Relaxed crystal structures

FeTi2O5 (Cmcm), relaxed in r2SCAN+U:
{"group": "Cmcm", "cell": {"a": 3.738, "b": 9.823, "c": 10.126}, "sites": [["Fe", "4c", 0, 0.1923, 0.25], ["Ti", "8f", 0, 0.1337, 0.5665], ["O", "4c", 0, 0.7934, 0.25], ["O", "8f", 0, 0.0456, 0.1117], ["O", "8f", 0, 0.3138, 0.0583]]}

FeGaO3 (Pna21), relaxed in r2SCAN+U:
{"group": "Pna2_1", "cell": {"a": 5.088, "b": 8.731, "c": 9.418}, "sites": [["Fe", "4a", 0.1717, 0.0319, 0], ["Fe", "4a", 0.1859, 0.3476, 0.2134], ["Ga", "4a", 0.1733, 0.3472, 0.7957], ["Ga", "4a", 0.1835, 0.6612, 0.9887], ["O", "4a", 0.0124, 0.1693, 0.8563], ["O", "4a", 0.0143, 0.4885, 0.3647], ["O", "4a", 0.0184, 0.8219, 0.872], ["O", "4a", 0.1544, 0.3376, 0.5986], ["O", "4a", 0.159, 0.6685, 0.6239], ["O", "4a", 0.1591, 0.0004, 0.5948]]}

Fe4As5O13 (P-1), relaxed in r2SCAN+U:
{"group": "P-1", "cell": {"a": 9.02, "b": 9.176, "c": 9.186, "alpha": 94.14, "beta": 115.94, "gamma": 112.76}, "sites": [["Fe", "1a", 0, 0, 0], ["Fe", "1b", 0, 0, 0.5], ["Fe", "2i", 0.2669, 0.2016, 0.3827], ["Fe", "2i", 0.3494, 0.3835, 0.8035], ["Fe", "2i", 0.4688, 0.218, 0.106], ["As", "2i", 0.1007, 0.7962, 0.3008], ["As", "2i", 0.1609, 0.8379, 0.8317], ["As", "2i", 0.2138, 0.4303, 0.0968], ["As", "2i", 0.2962, 0.5506, 0.5399], ["As", "2i", 0.4681, 0.0964, 0.7383], ["O", "2i", 0.0052, 0.1493, 0.3546], ["O", "2i", 0.0186, 0.3665, 0.8914], ["O", "2i", 0.0936, 0.2059, 0.6855], ["O", "2i", 0.1399, 0.9697, 0.2219], ["O", "2i", 0.1435, 0.2388, 0.1479], ["O", "2i", 0.2186, 0.0207, 0.9709], ["O", "2i", 0.2632, 0.0658, 0.5514], ["O", "2i", 0.2923, 0.5656, 0.7341], ["O", "2i", 0.3658, 0.9177, 0.8006], ["O", "2i", 0.3724, 0.4105, 0.0378], ["O", "2i", 0.376, 0.3964, 0.5818], ["O", "2i", 0.4739, 0.2441, 0.8761], ["O", "2i", 0.4908, 0.2651, 0.3709]]}

Fe3Si2O8 (P21/c), relaxed in r2SCAN+U:
{"group": "P2_1/c", "cell": {"a": 5.808, "b": 4.834, "c": 10.199, "beta": 91.19}, "sites": [["Fe", "2a", 0, 0, 0], ["Fe", "4e", 0.2599, 0.0015, 0.7267], ["Si", "4e", 0.249, 0.5561, 0.9035], ["O", "4e", 0.0296, 0.7216, 0.8296], ["O", "4e", 0.2357, 0.2241, 0.8938], ["O", "4e", 0.2408, 0.6695, 0.0531], ["O", "4e", 0.4556, 0.695, 0.8183]]}
